Relaxed surfaces of Sm3AlO6 (Cmc21)

Miller indices refer to the conventional cell with roughly a = 9.0 Å, b = 11.3 Å, c = 5.5 Å. A slab's termination, or an adsorbate's site, needn't be the most stable one. Unless it was free, the lattice is the bulk crystal's, which may come from another functional.

A (110) slab (4 Al, 24 O and 12 Sm atoms), relaxed in r2SCAN+rVV10:
40
Lattice="5.4683 0 0 0 7.2185 0 0 0 28.8944" pbc="T T F"
O 2.316 5.781 7.983
Sm 2.994 3.624 8.131
O 2.156 1.58 8.195
Al 2.913 0.072 8.727
O 4.637 0.212 9.037
O 4.642 3.643 9.509
Sm 0.449 5.612 9.582
O 1.867 3.803 9.971
Sm 0.636 1.841 10.121
O 2.037 7.111 10.325
O 4.83 5.735 11.604
Sm 3.397 3.725 11.677
O 4.641 1.817 11.928
O 1.903 2.03 12.139
Sm 3.167 0.15 12.321
O 1.992 5.321 12.933
Al 0.243 5.491 13.124
O 4.834 4.065 13.721
Sm 0.442 2.002 13.832
O 5.082 6.81 14.146
O 2.348 0.409 14.749
Sm 3.176 5.217 15.062
O 2.1 3.154 15.173
Al 2.977 1.728 15.771
O 4.727 1.897 15.962
Sm 0.433 7.069 16.574
O 4.637 5.189 16.756
O 1.906 5.402 16.966
Sm 0.663 3.493 17.217
O 2.096 1.484 17.29
O 4.771 0.108 18.57
Sm 3.371 5.377 18.774
O 4.602 3.415 18.923
Sm 3.183 1.606 19.312
O 1.908 3.576 19.386
O 1.903 7.007 19.858
Al 0.179 7.147 20.167
O 4.89 5.638 20.699
Sm 0.26 3.594 20.763
O 5.05 1.437 20.912

A (110) slab (6 Al, 36 O and 18 Sm atoms), relaxed in r2SCAN+rVV10 with the first 26 atoms held:
60
Lattice="5.4683 0 0 0 7.2185 0 0 0 35.934" pbc="T T F"
O 4.818 4.081 13.687
Sm 0.416 2.016 13.844
O 5.038 6.815 14.125
O 2.304 0.404 14.77
Sm 3.15 5.202 15.05
O 2.084 3.137 15.208
Al 2.95 1.705 15.809
O 4.7 1.89 15.956
Sm 0.416 7.077 16.547
O 4.624 5.187 16.749
O 1.89 5.423 16.937
Sm 0.652 3.486 17.231
O 2.084 1.436 17.338
O 4.818 0.161 18.596
Sm 3.386 5.33 18.703
O 4.624 3.392 18.997
O 1.89 3.628 19.185
Sm 3.15 1.739 19.387
O 1.966 6.926 19.978
Al 0.216 7.111 20.125
O 4.818 5.678 20.726
Sm 0.416 3.613 20.884
O 5.038 1.193 21.164
O 2.304 2.001 21.809
Sm 3.15 6.799 22.09
O 2.084 4.734 22.247
O 2.304 5.79 7.98
Sm 2.976 3.629 8.126
O 2.136 1.588 8.194
Al 2.897 0.081 8.727
O 4.621 0.226 9.031
O 4.624 3.65 9.505
Sm 0.431 5.623 9.568
O 1.847 3.811 9.965
Sm 0.619 1.849 10.124
O 2.019 7.119 10.324
O 4.81 5.753 11.584
Sm 3.381 3.734 11.665
O 4.622 1.825 11.929
O 1.884 2.043 12.15
Sm 3.147 0.163 12.324
O 1.973 5.329 12.933
Al 0.221 5.509 13.102
Al 2.956 3.307 22.832
O 4.707 3.486 23.001
Sm 0.413 1.434 23.61
O 4.618 6.773 23.784
O 1.888 6.99 24.005
O 2.076 3.063 24.35
Sm 0.647 5.081 24.269
O 4.753 1.697 25.61
Sm 3.353 6.967 25.81
O 4.581 5.005 25.969
Sm 3.165 3.193 26.366
O 1.89 5.166 26.429
O 1.887 1.371 26.903
Al 0.163 1.516 27.207
O 4.87 0.009 27.74
Sm 0.242 5.187 27.808
O 5.038 3.026 27.954
